Relaxed point defects in Ca2BiSbCs2 (P4mm)

Each is one defect in a periodic cell, named by the atoms that it adds and removes. Nearby atoms may have rearranged, and its site needn't be the most stable one. Unless it was free, the lattice is the bulk crystal's, which may come from another functional.

One Sb vacancy (Bi8Ca16Cs16Sb7, charge +3), relaxed in r2SCAN+rVV10:
47
Lattice="0 10.8845 -8.8103 10.8845 0 -8.8103 -10.8845 0 -8.8103" pbc="T T T"
Bi 0.003 10.883 -24.726
Cs -0.194 10.686 -20.872
Cs 5.638 10.685 -20.868
Cs 0.029 5.413 -20.834
Sb -2.718 8.16 -19.284
Sb 2.724 8.199 -19.278
Ca -2.686 5.46 -17.657
Ca -0.018 8.127 -17.656
Ca 5.463 8.126 -17.656
Ca -5.419 8.193 -17.657
Ca -2.754 10.863 -17.657
Ca 8.203 10.86 -17.657
Ca -0.014 2.719 -17.644
Ca 2.722 5.456 -17.645
Ca -8.162 10.867 -17.647
Ca 2.718 10.615 -17.404
Bi -5.447 5.433 -15.919
Bi 0.002 5.439 -15.916
Bi 5.443 5.439 -15.918
Bi -5.443 10.882 -15.917
Cs 2.722 2.718 -14.504
Cs -2.72 8.162 -14.402
Cs 8.165 8.162 -14.424
Cs -2.601 2.726 -14.31
Cs 2.716 8.042 -14.312
Cs -8.158 8.282 -14.31
Cs -0.193 5.635 -12.057
Cs 5.641 5.635 -12.061
Cs -5.465 0.022 -12.024
Cs -5.47 5.411 -12.024
Sb -2.683 2.721 -10.468
Sb 8.128 2.716 -10.467
Sb 2.721 8.122 -10.466
Sb -2.719 8.158 -10.469
Sb -8.162 2.72 -10.395
Ca -5.425 2.718 -8.835
Ca -2.755 5.459 -8.846
Ca -0.019 8.198 -8.846
Ca -0.266 2.714 -8.595
Ca 5.71 2.725 -8.596
Ca 2.728 5.705 -8.594
Bi 0.007 0.004 -7.109
Bi 5.434 0.01 -7.109
Bi 0.013 5.429 -7.108
Cs -2.84 2.713 -5.502
Cs 2.723 2.719 -5.412
Cs 0.031 0.026 -3.213

One interstitial Sb atom (Bi8Ca16Cs16Sb9, charge +1), relaxed in r2SCAN+rVV10:
49
Lattice="0 10.8845 -8.8103 10.8845 0 -8.8103 -10.8845 0 -8.8103" pbc="T T T"
Cs 5.192 10.849 -20.851
Cs -5.339 10.858 -20.881
Cs -0.377 5.457 -20.754
Cs 0.254 10.844 -20.847
Sb -2.861 8.184 -19.177
Sb 2.723 8.269 -19.051
Ca 0.05 2.919 -17.747
Ca -2.781 5.483 -17.563
Ca 2.72 5.555 -17.585
Ca -0.065 8.208 -17.614
Ca 5.509 8.211 -17.611
Ca -5.664 8.209 -17.481
Bi 0.152 0.248 -15.976
Bi -5.446 5.428 -15.858
Bi -0.03 5.501 -15.889
Bi 5.469 5.502 -15.892
Sb -8.169 9.853 -15.128
Cs 2.72 8.201 -14.46
Cs -2.669 2.777 -14.319
Cs 2.715 2.915 -14.301
Cs -2.732 8.197 -14.334
Cs 8.178 8.202 -14.331
Cs -8.159 6.672 -13.603
Cs -0.106 10.861 -12.077
Cs 0.047 5.499 -11.981
Cs 5.4 5.491 -11.987
Cs -5.066 5.469 -11.928
Sb -8.166 2.942 -10.601
Sb 2.722 8.141 -10.63
Sb -2.734 2.746 -10.402
Sb 2.722 2.737 -10.391
Sb 8.172 2.744 -10.425
Sb -2.579 8.189 -10.363
Ca -8.167 0.092 -9.305
Ca -2.751 0.013 -8.894
Ca 8.197 0.02 -8.893
Ca -5.501 2.922 -8.935
Ca -0.01 2.734 -8.811
Ca 5.456 2.737 -8.811
Ca 2.725 5.458 -8.816
Ca 2.722 0.065 -8.685
Ca -2.661 5.489 -8.748
Ca 0.226 8.219 -8.667
Bi -5.603 0.242 -7.171
Bi -0.107 0.034 -7.092
Bi 5.551 0.037 -7.091
Bi 0.01 5.432 -7.05
Cs 2.72 2.617 -5.592
Cs -2.776 2.768 -5.543

One interstitial Sb atom (Bi8Ca16Cs16Sb9, charge +3), loosely relaxed in r2SCAN+rVV10:
49
Lattice="0 10.8845 -8.8103 10.8845 0 -8.8103 -10.8845 0 -8.8103" pbc="T T T"
Bi 0.33 10.871 -24.899
Cs -5.188 10.822 -20.923
Cs -0.032 5.54 -20.792
Sb 2.714 8.117 -19.211
Sb -2.743 8.183 -19.241
Ca -8.157 10.467 -18.311
Ca -5.518 7.982 -17.772
Ca -0.131 2.806 -17.651
Ca -2.752 5.457 -17.579
Ca -0.023 8.168 -17.62
Ca 5.445 8.16 -17.619
Ca 2.709 5.472 -17.513
Ca 2.712 10.803 -17.511
Sb 2.728 1.876 -16.165
Bi -5.753 10.86 -16.109
Bi -0.051 5.445 -15.89
Bi 5.463 5.416 -15.889
Bi -0.104 10.865 -15.888
Bi 5.531 10.865 -15.9
Bi -5.451 5.449 -15.849
Cs 2.705 8.305 -14.455
Cs -2.736 2.744 -14.352
Cs 8.214 8.151 -14.427
Cs -8.16 8.094 -14.319
Cs -2.79 8.16 -14.321
Cs 2.703 4.273 -13.516
Cs -0.249 10.854 -12.093
Cs 0.161 0.071 -12.043
Cs 5.255 0.09 -12.039
Cs -5.444 5.521 -11.964
Cs -0.434 5.482 -11.981
Cs 5.85 5.472 -12.008
Sb 2.722 7.748 -10.726
Sb -2.706 2.727 -10.471
Sb 8.148 2.737 -10.461
Sb -2.699 8.183 -10.37
Sb -8.172 2.616 -10.262
Sb 2.718 2.586 -10.26
Ca -2.716 0.024 -8.903
Ca 8.152 0.034 -8.891
Ca -5.318 2.792 -8.865
Ca 0.083 7.985 -8.95
Ca -0.023 2.703 -8.768
Ca 5.458 2.71 -8.767
Ca 2.719 5.293 -8.767
Ca -2.705 5.438 -8.762
Bi 0.001 5.444 -7.045
Cs -2.731 2.722 -5.546
Cs 2.717 2.672 -5.516

One interstitial Sb atom (Bi8Ca16Cs16Sb9, charge -1), loosely relaxed in r2SCAN+rVV10:
49
Lattice="0 10.8845 -8.8103 10.8845 0 -8.8103 -10.8845 0 -8.8103" pbc="T T T"
Bi -0.026 10.857 -24.853
Cs -1.223 10.623 -21.306
Cs 0.072 5.422 -20.794
Sb -2.787 8.114 -19.191
Sb 2.759 8.021 -19.148
Ca 2.668 10.878 -17.784
Ca 0.01 8.209 -17.656
Ca 8.15 10.827 -17.657
Ca -0.016 2.72 -17.627
Ca 2.729 5.382 -17.554
Ca -2.7 5.455 -17.58
Ca 5.446 8.113 -17.617
Ca -8.165 10.846 -17.625
Ca -5.441 8.16 -17.525
Ca -2.709 10.866 -17.546
Bi 5.461 5.396 -15.869
Bi 0.002 5.474 -15.888
Bi -5.362 5.485 -15.753
Bi 5.474 10.792 -15.848
Bi -5.444 10.87 -15.849
Bi 0.022 10.878 -15.829
Cs 2.757 2.762 -14.63
Cs 8.032 7.883 -14.422
Cs 2.709 8.186 -14.381
Cs -2.526 2.904 -14.252
Cs -2.673 8.176 -14.288
Cs -8.299 8.613 -14.08
Cs -5.536 0 -11.965
Cs 5.308 0.208 -11.93
Cs 0.272 5.234 -11.939
Cs -5.516 5.416 -11.943
Cs 5.465 5.463 -11.93
Cs -0.001 10.857 -11.935
Sb 1.52 1.378 -11.556
Sb -8.182 2.686 -10.427
Sb -2.846 2.667 -10.408
Sb 8.178 2.73 -10.419
Sb -2.737 8.104 -10.444
Sb 2.744 8.142 -10.408
Sb 3.118 3.073 -10.025
Ca 0.041 2.589 -9.024
Ca -2.736 5.368 -8.863
Ca -5.481 2.687 -8.767
Ca -0.033 8.111 -8.835
Ca 5.68 2.703 -8.502
Ca 2.73 5.642 -8.478
Bi -0.078 5.385 -7.084
Cs 2.675 2.654 -5.593
Cs -2.664 2.698 -5.547

One interstitial Sb atom (Bi8Ca16Cs16Sb9, charge -3), relaxed in r2SCAN+rVV10:
49
Lattice="0 10.8845 -8.8103 10.8845 0 -8.8103 -10.8845 0 -8.8103" pbc="T T T"
Cs 0.41 10.576 -21.181
Cs 5.002 10.572 -21.195
Cs -0.598 5.595 -20.816
Cs -5.522 10.828 -20.649
Sb -2.861 8.221 -19.172
Sb 2.707 8.189 -19.023
Ca -0.1 2.935 -17.789
Ca -2.84 5.535 -17.564
Ca -0.074 8.225 -17.622
Ca 5.492 8.236 -17.63
Ca 2.707 5.489 -17.541
Ca -5.869 8.336 -17.005
Bi -0.336 0.437 -16.077
Bi -0.07 5.539 -15.872
Bi 5.488 5.552 -15.876
Bi -5.411 5.301 -15.825
Sb -8.191 8.957 -14.991
Cs 2.717 8.232 -14.467
Cs 2.701 2.65 -14.394
Cs -2.755 2.736 -14.357
Cs -2.747 8.402 -14.391
Cs 8.174 8.427 -14.396
Cs -8.18 6.036 -13.327
Cs -4.899 5.579 -11.98
Cs 0.097 5.66 -11.927
Cs 5.333 5.659 -11.936
Cs 0.064 10.828 -11.85
Sb 8.039 2.901 -10.585
Sb 2.711 2.839 -10.46
Sb -8.171 2.851 -10.465
Sb -2.629 2.904 -10.542
Sb 2.714 8.262 -10.518
Sb -2.607 8.23 -10.371
Ca -2.629 0.134 -9.017
Ca 8.048 0.15 -9.03
Ca -5.374 2.933 -8.96
Ca 0.017 2.751 -8.895
Ca 5.409 2.753 -8.899
Ca 2.711 0.085 -8.841
Ca -2.625 5.552 -8.759
Ca 2.711 5.633 -8.656
Ca -8.176 0.106 -8.534
Ca 0.395 8.342 -8.211
Bi -5.138 0.419 -7.279
Bi 0.003 0.056 -7.095
Bi 5.42 0.065 -7.098
Bi -0.051 5.301 -7.036
Cs -2.728 2.759 -5.604
Cs 2.701 2.49 -5.549

One interstitial Sb atom (Bi8Ca16Cs16Sb9, charge +2, atomic moments summing to 0.4 μB), relaxed in r2SCAN+rVV10:
49
Lattice="0 10.8845 -8.8103 10.8845 0 -8.8103 -10.8845 0 -8.8103" pbc="T T T"
Cs -0.414 5.472 -20.757
Cs 0.208 10.846 -20.823
Cs 5.241 10.854 -20.827
Sb -2.84 8.195 -19.179
Sb 2.721 8.289 -19.08
Ca 0.061 2.934 -17.759
Ca -2.763 5.479 -17.554
Ca 2.719 5.578 -17.594
Ca -0.053 8.206 -17.6
Ca 5.495 8.211 -17.601
Ca -5.575 8.175 -17.522
Bi 0.204 0.219 -15.982
Bi -5.437 5.44 -15.86
Bi -0.015 5.495 -15.875
Bi 5.453 5.499 -15.878
Sb -8.165 9.724 -15.263
Cs 2.722 8.215 -14.41
Cs -2.672 2.78 -14.317
Cs 2.721 2.925 -14.3
Cs -2.725 8.191 -14.331
Cs 8.166 8.191 -14.329
Cs -8.156 6.554 -13.546
Cs -5.293 0.01 -12.082
Cs 0.027 5.481 -11.969
Cs 5.422 5.469 -11.976
Cs -5.02 5.475 -11.94
Sb -8.167 2.994 -10.636
Sb 2.719 8.17 -10.522
Sb -2.738 2.743 -10.387
Sb 2.722 2.747 -10.393
Sb 8.179 2.741 -10.415
Sb -2.605 8.202 -10.365
Ca -8.168 0.183 -9.372
Ca -2.729 0.02 -8.883
Ca 8.172 0.027 -8.881
Ca -5.512 2.939 -8.946
Ca -0.007 2.743 -8.805
Ca 5.454 2.744 -8.806
Ca 2.724 5.443 -8.783
Ca 2.72 0.075 -8.696
Ca -2.681 5.487 -8.738
Ca 0.131 8.183 -8.708
Bi -5.653 0.217 -7.173
Bi -0.099 0.035 -7.091
Bi 5.54 0.038 -7.09
Bi -0.001 5.448 -7.05
Cs 2.721 2.601 -5.607
Cs -2.766 2.774 -5.55
Cs -0.153 0.014 -3.275

One interstitial Sb atom (Bi8Ca16Cs16Sb9, charge -2, atomic moments summing to 0.4 μB), relaxed in r2SCAN+rVV10:
49
Lattice="0 10.8845 -8.8103 10.8845 0 -8.8103 -10.8845 0 -8.8103" pbc="T T T"
Cs 4.967 10.665 -21.138
Cs 0.219 10.762 -20.905
Cs -0.472 5.509 -20.779
Cs -5.461 10.807 -20.71
Sb -2.845 8.197 -19.173
Sb 2.736 8.202 -19.003
Ca -0.062 2.91 -17.757
Ca -2.83 5.532 -17.564
Ca -0.056 8.208 -17.611
Ca 5.521 8.222 -17.593
Ca 2.729 5.488 -17.533
Ca -5.878 8.34 -17.111
Bi -0.245 0.375 -15.994
Bi -0.06 5.517 -15.88
Bi 5.511 5.514 -15.881
Bi -5.465 5.378 -15.847
Sb -8.623 9.42 -14.962
Cs 2.7 2.613 -14.399
Cs -2.747 2.764 -14.37
Cs 2.729 8.203 -14.449
Cs -2.735 8.369 -14.384
Cs 8.314 8.357 -14.367
Cs -8.178 6.37 -13.468
Cs 0.071 5.594 -11.974
Cs 5.39 5.62 -11.967
Cs -4.998 5.51 -11.932
Cs 0.029 10.85 -11.927
Sb 2.733 2.769 -10.46
Sb -8.16 2.875 -10.499
Sb -2.627 2.851 -10.531
Sb 8.073 2.858 -10.531
Sb 2.707 8.237 -10.53
Sb -2.583 8.203 -10.366
Ca -2.639 0.092 -8.977
Ca 8.088 0.104 -8.979
Ca 0.025 2.723 -8.872
Ca 5.429 2.74 -8.864
Ca -5.369 2.886 -8.936
Ca 2.741 0.063 -8.763
Ca -2.614 5.512 -8.762
Ca 2.706 5.508 -8.811
Ca -8.146 0.151 -8.713
Ca 0.298 8.297 -8.391
Bi -5.183 0.338 -7.251
Bi 0.004 0.043 -7.084
Bi 5.467 0.058 -7.062
Bi 0.005 5.318 -7.062
Cs -2.738 2.743 -5.587
Cs 2.714 2.584 -5.545

One interstitial Bi atom (Bi9Ca16Cs16Sb8, charge +1), relaxed in r2SCAN+rVV10:
49
Lattice="0 10.8845 -8.8103 10.8845 0 -8.8103 -10.8845 0 -8.8103" pbc="T T T"
Cs -5.342 10.861 -20.879
Cs -0.428 5.47 -20.757
Cs 0.221 10.862 -20.832
Cs 5.224 10.872 -20.837
Sb -2.855 8.19 -19.179
Sb 2.721 8.276 -19.076
Ca 0.048 2.916 -17.749
Ca -2.778 5.489 -17.56
Ca 2.717 5.562 -17.598
Ca -0.058 8.209 -17.618
Ca 5.502 8.216 -17.619
Ca -5.654 8.216 -17.498
Bi 0.129 0.241 -15.981
Bi -5.442 5.438 -15.859
Bi -0.028 5.5 -15.893
Bi 5.465 5.504 -15.899
Bi -8.17 9.765 -15.062
Cs 2.721 8.204 -14.469
Cs -2.668 2.77 -14.321
Cs 2.713 2.902 -14.31
Cs -2.73 8.21 -14.341
Cs 8.175 8.219 -14.341
Cs -8.158 6.541 -13.541
Cs -0.103 10.865 -12.077
Cs 0.05 5.505 -11.983
Cs 5.398 5.496 -11.991
Cs -5.01 5.474 -11.931
Sb -8.166 2.95 -10.612
Sb 2.722 8.156 -10.639
Sb -2.725 2.749 -10.395
Sb 8.164 2.75 -10.423
Sb 2.723 2.751 -10.388
Sb -2.584 8.192 -10.367
Ca -8.166 0.103 -9.288
Ca -2.754 0.017 -8.885
Ca 8.196 0.023 -8.889
Ca -5.501 2.915 -8.935
Ca -0.003 2.748 -8.805
Ca 5.452 2.744 -8.806
Ca 2.723 5.48 -8.811
Ca 2.724 0.067 -8.703
Ca -2.658 5.494 -8.74
Ca 0.214 8.219 -8.686
Bi -5.583 0.236 -7.17
Bi -0.099 0.037 -7.101
Bi 5.543 0.039 -7.097
Bi 0.01 5.445 -7.042
Cs 2.721 2.588 -5.597
Cs -2.774 2.763 -5.551

One interstitial Bi atom (Bi9Ca16Cs16Sb8, charge +3), loosely relaxed in r2SCAN+rVV10:
49
Lattice="0 10.8845 -8.8103 10.8845 0 -8.8103 -10.8845 0 -8.8103" pbc="T T T"
Cs -0.084 5.673 -20.908
Cs 5.485 10.367 -20.795
Cs -5.35 10.832 -20.796
Sb 2.704 8.179 -19.289
Sb -2.725 8.14 -19.232
Ca -0.402 2.711 -18.226
Ca -2.902 5.365 -17.757
Ca 2.746 5.56 -17.721
Ca 0.001 8.169 -17.705
Ca -8.118 10.729 -17.688
Ca -5.453 8.121 -17.567
Ca 5.406 8.159 -17.56
Ca -2.731 10.854 -17.612
Ca 2.687 10.859 -17.586
Bi -0.025 0.259 -16.074
Bi -0.035 5.171 -16.091
Bi 1.969 2.718 -16.032
Bi 5.351 5.415 -15.898
Bi -5.492 10.846 -15.897
Bi -0.032 10.78 -15.878
Bi 5.421 10.867 -15.855
Bi -5.45 5.42 -15.845
Cs -8.178 8.145 -14.361
Cs 2.682 8.144 -14.358
Cs 8.153 8.21 -14.437
Cs -2.786 2.715 -14.324
Cs -2.714 8.063 -14.318
Cs 4.48 2.687 -13.407
Cs 0.07 0.154 -12.057
Cs -0.07 10.623 -12.075
Cs 0.091 5.246 -12.039
Cs -5.37 5.427 -11.972
Cs 5.464 5.908 -12.01
Sb 7.771 2.705 -10.703
Sb 2.71 8.115 -10.459
Sb -2.765 2.695 -10.411
Sb -8.27 2.695 -10.26
Sb 2.586 2.708 -10.28
Sb -2.731 8.146 -10.35
Ca 7.982 0.053 -8.926
Ca 0.007 8.119 -8.872
Ca -5.414 2.687 -8.751
Ca 5.292 2.704 -8.764
Ca -2.745 5.412 -8.797
Ca 2.695 5.433 -8.756
Ca -0.081 2.695 -8.714
Bi -0.038 5.496 -7.079
Cs -2.547 2.687 -5.633
Cs 2.666 2.692 -5.494

One interstitial Bi atom (Bi9Ca16Cs16Sb8, charge -1), relaxed in r2SCAN+rVV10:
49
Lattice="0 10.8845 -8.8103 10.8845 0 -8.8103 -10.8845 0 -8.8103" pbc="T T T"
Bi -0.011 10.862 -24.849
Cs -1.468 10.719 -21.396
Cs 0.097 5.425 -20.788
Sb -2.78 8.125 -19.202
Sb 2.807 8.019 -19.125
Ca 0.029 8.245 -17.696
Ca 2.694 10.868 -17.739
Ca -0.006 2.728 -17.618
Ca -2.693 5.465 -17.595
Ca 5.476 8.113 -17.586
Ca -8.154 10.85 -17.615
Ca 8.165 10.832 -17.648
Ca 2.742 5.383 -17.541
Ca -5.436 8.162 -17.526
Ca -2.694 10.871 -17.547
Bi 5.472 5.392 -15.852
Bi 0.007 5.5 -15.904
Bi -5.36 5.482 -15.767
Bi 5.502 10.806 -15.823
Bi -5.431 10.866 -15.846
Bi 0.03 10.878 -15.803
Cs 2.766 2.773 -14.604
Cs 8.06 7.826 -14.426
Cs 2.708 8.175 -14.376
Cs -2.552 2.998 -14.27
Cs -2.661 8.18 -14.29
Cs -8.315 8.625 -14.059
Cs -5.573 0.002 -11.948
Cs 5.33 0.166 -11.928
Cs 0.245 5.239 -11.935
Cs -5.512 5.428 -11.943
Cs 5.465 5.46 -11.925
Cs 0.006 10.857 -11.916
Bi 1.433 1.234 -11.609
Sb -8.175 2.691 -10.418
Sb -2.854 2.683 -10.399
Sb 8.188 2.732 -10.413
Sb -2.723 8.106 -10.438
Sb 2.746 8.141 -10.404
Sb 3.094 3.029 -10.082
Ca 0.04 2.578 -9.012
Ca -2.726 5.371 -8.853
Ca -5.479 2.687 -8.754
Ca -0.022 8.108 -8.824
Ca 5.663 2.703 -8.531
Ca 2.741 5.61 -8.509
Bi -0.056 5.372 -7.085
Cs 2.687 2.665 -5.579
Cs -2.659 2.69 -5.535

One interstitial Bi atom (Bi9Ca16Cs16Sb8, charge -3), relaxed in r2SCAN+rVV10:
49
Lattice="0 10.8845 -8.8103 10.8845 0 -8.8103 -10.8845 0 -8.8103" pbc="T T T"
Cs 0.332 10.636 -21.102
Cs 5.061 10.628 -21.135
Cs -0.578 5.601 -20.825
Cs -5.514 10.813 -20.661
Sb -2.858 8.224 -19.18
Sb 2.714 8.186 -19.012
Ca -0.105 2.938 -17.795
Ca -2.848 5.537 -17.578
Ca -0.073 8.219 -17.621
Ca 5.5 8.23 -17.62
Ca 2.707 5.484 -17.529
Ca -5.882 8.335 -17.001
Bi -0.331 0.44 -16.076
Bi -0.083 5.533 -15.875
Bi 5.494 5.542 -15.877
Bi -5.422 5.302 -15.843
Bi -8.211 9.033 -14.89
Cs 2.712 8.224 -14.465
Cs 2.696 2.587 -14.391
Cs -2.758 2.738 -14.366
Cs -2.775 8.403 -14.4
Cs 8.221 8.423 -14.401
Cs -8.164 6.031 -13.321
Cs -4.873 5.601 -12.001
Cs 0.097 5.645 -11.94
Cs 5.333 5.657 -11.949
Cs 0.05 10.834 -11.867
Sb 8.036 2.898 -10.594
Sb 2.708 2.823 -10.459
Sb -8.176 2.858 -10.478
Sb -2.624 2.898 -10.549
Sb 2.707 8.26 -10.507
Sb -2.587 8.227 -10.358
Ca -2.635 0.131 -9.014
Ca 8.052 0.15 -9.024
Ca -5.376 2.933 -8.974
Ca 0.015 2.743 -8.889
Ca 5.41 2.747 -8.904
Ca 2.714 0.074 -8.828
Ca -2.616 5.543 -8.755
Ca 2.711 5.597 -8.691
Ca -8.184 0.129 -8.573
Ca 0.376 8.341 -8.228
Bi -5.151 0.416 -7.287
Bi -0.002 0.05 -7.094
Bi 5.427 0.063 -7.095
Bi -0.033 5.298 -7.04
Cs 2.704 2.486 -5.558
Cs -2.738 2.761 -5.622

One interstitial Bi atom (Bi9Ca16Cs16Sb8, charge +2, atomic moments summing to 0.5 μB), relaxed in r2SCAN+rVV10:
49
Lattice="0 10.8845 -8.8103 10.8845 0 -8.8103 -10.8845 0 -8.8103" pbc="T T T"
Cs -0.488 5.478 -20.765
Cs 0.187 10.854 -20.819
Cs 5.263 10.862 -20.822
Sb -2.814 8.203 -19.195
Sb 2.719 8.303 -19.108
Ca 0.063 2.931 -17.749
Ca 2.718 5.589 -17.602
Ca -5.536 8.183 -17.571
Ca -0.041 8.215 -17.601
Ca 5.481 8.223 -17.604
Ca -2.755 5.49 -17.547
Bi 0.188 0.195 -15.989
Bi -5.435 5.473 -15.856
Bi -0.009 5.501 -15.874
Bi 5.448 5.506 -15.881
Bi -8.169 9.513 -15.285
Cs 2.721 8.227 -14.403
Cs -2.656 2.773 -14.315
Cs 2.719 2.888 -14.307
Cs -2.727 8.213 -14.339
Cs 8.169 8.218 -14.338
Cs -8.156 6.366 -13.44
Cs -5.281 0.032 -12.08
Cs 0.037 5.481 -11.969
Cs 5.416 5.466 -11.979
Cs -4.945 5.477 -11.945
Sb -8.166 3.009 -10.649
Sb 2.72 8.198 -10.521
Sb 8.172 2.749 -10.406
Sb -2.732 2.751 -10.365
Sb 2.723 2.779 -10.386
Sb -2.631 8.21 -10.384
Ca -8.167 0.21 -9.351
Ca -2.727 0.022 -8.868
Ca 8.168 0.031 -8.869
Ca -5.516 2.932 -8.932
Ca -0.001 2.765 -8.792
Ca 5.451 2.762 -8.795
Ca 2.724 5.484 -8.764
Ca 0.092 8.193 -8.76
Ca 2.721 0.086 -8.717
Ca -2.686 5.502 -8.73
Bi -5.64 0.187 -7.174
Bi -0.088 0.045 -7.09
Bi 5.528 0.048 -7.087
Bi 0 5.485 -7.042
Cs 2.722 2.559 -5.612
Cs -2.777 2.769 -5.562
Cs -0.165 0.036 -3.274

One interstitial Bi atom (Bi9Ca16Cs16Sb8, charge -2, atomic moments summing to 0.5 μB), relaxed in r2SCAN+rVV10:
49
Lattice="0 10.8845 -8.8103 10.8845 0 -8.8103 -10.8845 0 -8.8103" pbc="T T T"
Cs 5.004 10.694 -21.102
Cs 0.191 10.797 -20.879
Cs -0.507 5.536 -20.792
Cs -5.464 10.817 -20.721
Sb -2.856 8.201 -19.161
Sb 2.733 8.208 -19.005
Ca -0.06 2.91 -17.77
Ca -2.825 5.523 -17.562
Ca -0.057 8.205 -17.61
Ca 5.519 8.216 -17.595
Ca 2.731 5.49 -17.542
Ca -5.817 8.324 -17.168
Bi -0.25 0.382 -16.006
Bi -0.056 5.514 -15.884
Bi 5.508 5.512 -15.883
Bi -5.455 5.379 -15.844
Bi -8.623 9.394 -14.888
Cs 2.73 8.202 -14.451
Cs 2.695 2.632 -14.393
Cs -2.743 2.762 -14.37
Cs -2.744 8.368 -14.382
Cs 8.33 8.368 -14.366
Cs -8.173 6.294 -13.44
Cs 0.079 5.59 -11.973
Cs 5.381 5.613 -11.969
Cs -4.966 5.517 -11.939
Cs 0.031 10.855 -11.932
Sb -2.63 2.846 -10.531
Sb -8.159 2.872 -10.506
Sb 8.07 2.857 -10.54
Sb 2.71 8.237 -10.537
Sb 2.73 2.783 -10.45
Sb -2.58 8.201 -10.366
Ca -2.648 0.097 -8.963
Ca 8.09 0.106 -8.984
Ca 0.023 2.726 -8.868
Ca 5.427 2.747 -8.862
Ca -5.374 2.882 -8.938
Ca 2.74 0.067 -8.767
Ca -2.62 5.507 -8.762
Ca 2.709 5.529 -8.788
Ca -8.152 0.137 -8.717
Ca 0.276 8.296 -8.416
Bi -5.202 0.328 -7.246
Bi 0.002 0.039 -7.088
Bi 5.469 0.056 -7.07
Bi -0.003 5.319 -7.063
Cs 2.712 2.568 -5.558
Cs -2.744 2.742 -5.593

One interstitial Ca atom (Bi8Ca17Cs16Sb8, charge +2), loosely relaxed in r2SCAN+rVV10:
49
Lattice="0 10.8845 -8.8103 10.8845 0 -8.8103 -10.8845 0 -8.8103" pbc="T T T"
Cs 0.015 5.465 -20.855
Cs -5.294 10.807 -20.876
Sb 2.709 8.158 -19.283
Sb -2.668 8.104 -19.181
Ca -8.167 10.623 -18.052
Ca -0.102 2.665 -17.867
Ca 2.723 5.454 -17.766
Ca -5.467 8.056 -17.697
Ca -2.726 10.845 -17.658
Ca 8.154 10.84 -17.665
Ca 0.032 8.098 -17.587
Ca 5.399 8.104 -17.603
Ca 2.713 10.818 -17.577
Ca -2.686 5.362 -17.541
Bi 0.181 0.022 -16.067
Bi 0.136 5.206 -15.915
Bi 5.309 5.238 -15.91
Bi -5.426 5.412 -15.894
Bi -0.055 10.832 -15.902
Bi 5.486 10.832 -15.902
Ca 2.68 2.272 -15.796
Cs 2.723 8.424 -14.45
Cs -2.657 2.588 -14.41
Cs -8.174 8.166 -14.389
Cs -2.879 8.241 -14.391
Cs 8.282 8.226 -14.367
Cs 2.717 4.923 -13.2
Cs 0.132 0.043 -12.055
Cs 5.293 0.052 -12.056
Cs -5.467 5.449 -12.051
Cs -0.165 10.774 -12.075
Cs -0.651 5.468 -12.04
Cs 6.076 5.468 -12.016
Sb 2.716 7.893 -10.632
Sb -2.68 2.664 -10.494
Sb 8.097 2.663 -10.496
Sb -8.166 2.645 -10.389
Sb 2.712 2.61 -10.364
Sb -2.786 8.106 -10.39
Ca -5.357 2.673 -9.018
Ca 0.007 8.057 -8.891
Ca -0.015 2.68 -8.797
Ca 5.437 2.681 -8.791
Ca 2.715 5.33 -8.783
Ca -2.769 5.371 -8.74
Bi -5.649 0.024 -7.241
Bi -0.032 5.416 -7.086
Cs -2.793 2.599 -5.592
Cs 2.704 2.674 -5.511

One interstitial Ca atom (Bi8Ca17Cs16Sb8, charge +1, atomic moments summing to 0.2 μB), loosely relaxed in r2SCAN+rVV10:
49
Lattice="0 10.8845 -8.8103 10.8845 0 -8.8103 -10.8845 0 -8.8103" pbc="T T T"
Bi 0.135 10.836 -24.928
Cs -5.301 10.815 -20.875
Cs 0.026 5.447 -20.841
Sb 2.711 8.142 -19.264
Sb -2.669 8.096 -19.24
Ca -8.171 10.638 -18.069
Ca -0.056 2.677 -17.788
Ca 2.713 5.418 -17.697
Ca -5.458 8.035 -17.737
Ca -2.717 10.833 -17.708
Ca 8.147 10.833 -17.705
Ca -2.691 5.378 -17.564
Ca 0.021 8.116 -17.624
Ca 5.406 8.116 -17.631
Ca 2.713 10.827 -17.566
Bi -5.591 10.834 -16.121
Bi 0.065 5.301 -15.916
Bi 5.358 5.301 -15.915
Bi -5.414 5.423 -15.881
Bi -0.065 10.835 -15.908
Bi 5.495 10.831 -15.907
Ca 2.718 2.019 -15.508
Cs 2.72 8.406 -14.462
Cs -2.64 2.583 -14.412
Cs -8.172 8.187 -14.384
Cs -2.859 8.231 -14.407
Cs 8.285 8.231 -14.39
Cs 2.701 4.881 -13.211
Cs 0.243 0.155 -12.107
Cs 5.19 0.156 -12.103
Cs -0.159 10.81 -12.074
Cs -5.488 5.442 -12.032
Cs -0.641 5.438 -12.037
Cs 6.048 5.427 -12.029
Sb 2.717 7.896 -10.642
Sb -2.7 2.678 -10.484
Sb 8.13 2.677 -10.483
Sb -8.169 2.653 -10.43
Sb -2.789 8.103 -10.433
Sb 2.715 2.642 -10.251
Ca -5.398 2.678 -8.975
Ca -0.001 8.039 -8.928
Ca -0.022 2.692 -8.774
Ca 5.45 2.69 -8.771
Ca -2.77 5.384 -8.755
Ca 2.713 5.356 -8.748
Bi -0.049 5.429 -7.073
Cs -2.826 2.59 -5.601
Cs 2.71 2.683 -5.539
